Relaxed crystal structures

Na2LiMn(CO3)(PO4) (P1), relaxed in r2SCAN+U:
{"group": "P1", "cell": {"a": 5.073, "b": 6.688, "c": 8.84, "alpha": 95.79, "beta": 90.81, "gamma": 90.18}, "sites": [["Na", "1a", 0, 0, 0], ["Na", "1a", 0.0043, 0.5025, 0.9937], ["Na", "1a", 0.4939, 0.9472, 0.4718], ["Na", "1a", 1.0146, 0.2997, 0.3288], ["Li", "1a", 0.5098, 0.7389, 0.1264], ["Li", "1a", 0.5326, 0.4113, 0.5405], ["Mn", "1a", 0.5264, 0.2388, 0.8866], ["Mn", "1a", 0.9624, 0.7112, 0.6074], ["C", "1a", 0.0166, 0.7366, 0.2822], ["C", "1a", 0.4993, 0.2619, 0.1941], ["P", "1a", 0.0355, 0.2152, 0.6591], ["P", "1a", 0.4483, 0.73, 0.8272], ["O", "1a", 0.1412, 0.7787, 0.1633], ["O", "1a", 0.1441, 0.728, 0.8187], ["O", "1a", 0.1507, 0.6758, 0.3942], ["O", "1a", 0.29, 0.2678, 0.1093], ["O", "1a", 0.3416, 0.2338, 0.6658], ["O", "1a", 0.481, 0.2506, 0.3377], ["O", "1a", 0.542, 0.5625, 0.9242], ["O", "1a", 0.543, 0.9267, 0.9172], ["O", "1a", 0.5519, 0.7011, 0.6627], ["O", "1a", 0.7249, 0.2654, 0.1295], ["O", "1a", 0.7646, 0.7493, 0.2876], ["O", "1a", 0.9177, 0.3891, 0.578], ["O", "1a", 0.9365, 0.2252, 0.8232], ["O", "1a", 0.9553, 0.0187, 0.565]]}

CaLaFeSnO6 (Pc), relaxed in r2SCAN+U:
{"group": "Pc", "cell": {"a": 5.551, "b": 5.66, "c": 9.651, "beta": 124.93}, "sites": [["Ca", "2a", 0, 0.2006, 0], ["La", "2a", 0.477, 0.2898, 0.4995], ["Fe", "2a", 0.2374, 0.2495, 0.7507], ["Sn", "2a", 0.7356, 0.2498, 0.2487], ["O", "2a", 0.0765, 0.0383, 0.296], ["O", "2a", 0.3889, 0.4566, 0.2002], ["O", "2a", 0.48, 0.0425, 0.7035], ["O", "2a", 0.5799, 0.2753, 0.9974], ["O", "2a", 0.9038, 0.2201, 0.5017], ["O", "2a", 0.9914, 0.4534, 0.7988]]}

Ba2VSi2O8 (P4bm), relaxed in r2SCAN+U:
{"group": "P4bm", "cell": {"a": 8.506, "c": 5.229}, "sites": [["Ba", "4c", 0.1717, 0.6717, 0], ["V", "2a", 0, 0, 0.461], ["Si", "4c", 0.3704, 0.8704, 0.4778], ["O", "2a", 0, 0, 0.7722], ["O", "2b", 0.5, 0, 0.3656], ["O", "4c", 0.3714, 0.8714, 0.7826], ["O", "8d", 0.0775, 0.2055, 0.3456]]}

Ba2TiSi2O8 (P4bm), relaxed in r2SCAN+U:
{"group": "P4bm", "cell": {"a": 8.555, "c": 5.216}, "sites": [["Ba", "4c", 0.1731, 0.6731, 0], ["Ti", "2a", 0, 0, 0.46], ["Si", "4c", 0.3719, 0.8719, 0.4828], ["O", "2a", 0, 0, 0.7841], ["O", "2b", 0.5, 0, 0.3672], ["O", "4c", 0.3735, 0.8735, 0.7879], ["O", "8d", 0.0772, 0.2074, 0.3514]]}

Ba2SnSi2O8 (P4bm), relaxed in r2SCAN+U:
{"group": "P4bm", "cell": {"a": 8.571, "c": 5.316}, "sites": [["Ba", "4c", 0.1757, 0.6757, 0], ["Sn", "2a", 0, 0, 0.4848], ["Si", "4c", 0.3733, 0.8733, 0.4851], ["O", "2a", 0, 0, 0.8457], ["O", "2b", 0.5, 0, 0.3671], ["O", "4c", 0.3748, 0.8748, 0.7837], ["O", "8d", 0.078, 0.2096, 0.3516]]}

Li4Ni3Ti5O16 (P21), relaxed in r2SCAN+U:
{"group": "P2_1", "cell": {"a": 8.33, "b": 8.303, "c": 8.301, "beta": 89.68}, "sites": [["Li", "2a", -0.0001, 0.0045, 0.7458], ["Li", "2a", 0.2501, 0.2528, 0.9984], ["Li", "2a", 0.4954, 0.503, 0.7528], ["Li", "2a", 0.7542, 0.2452, 0.4995], ["Ni", "2a", 0.6281, 0.6286, 0.3731], ["Ni", "2a", 0.1222, 0.8739, 0.1278], ["Ni", "2a", 0.1248, 0.3777, 0.6221], ["Ti", "2a", 0.8803, 0.1202, 0.1211], ["Ti", "2a", 0.3669, 0.8803, 0.875], ["Ti", "2a", 0.6244, 0.1298, 0.87], ["Ti", "2a", 0.3804, 0.376, 0.3818], ["Ti", "2a", 0.8723, 0.6198, 0.6192], ["O", "2a", 0.388, 0.3888, 0.141], ["O", "2a", 0.8653, 0.8639, 0.6051], ["O", "2a", 0.8851, 0.1049, 0.3653], ["O", "2a", 0.3618, 0.6397, 0.8886], ["O", "2a", 0.1404, 0.8601, 0.874], ["O", "2a", 0.1278, 0.1518, 0.6131], ["O", "2a", 0.8604, 0.1226, 0.8928], ["O", "2a", 0.6436, 0.6391, 0.6234], ["O", "2a", 0.6295, 0.3601, 0.8891], ["O", "2a", 0.3508, 0.3734, 0.6125], ["O", "2a", 0.3903, 0.1094, 0.8751], ["O", "2a", 0.1204, 0.3879, 0.8487], ["O", "2a", 0.1078, 0.1273, 0.1431], ["O", "2a", 0.8982, 0.3893, 0.6244], ["O", "2a", 0.6224, 0.112, 0.6403], ["O", "2a", 0.608, 0.3778, 0.3638]]}

CaLaFeSnO6 (P21), relaxed in r2SCAN+U:
{"group": "P2_1", "cell": {"a": 5.556, "b": 5.651, "c": 7.929, "beta": 90.21}, "sites": [["Ca", "2a", 0.7376, 0.05, 0.001], ["La", "2a", 0.7593, 0.9632, 0.5001], ["Fe", "2a", 0.2506, 0.0035, 0.7616], ["Sn", "2a", 0.7504, 0.5035, 0.7598], ["O", "2a", 0.8512, 0.464, 0.0036], ["O", "2a", 0.6687, 0.52, 0.5007], ["O", "2a", 0.4502, 0.2978, 0.7967], ["O", "2a", 0.0411, 0.7168, 0.7007], ["O", "2a", 0.4532, 0.303, 0.2035], ["O", "2a", 0.0357, 0.7142, 0.2994]]}
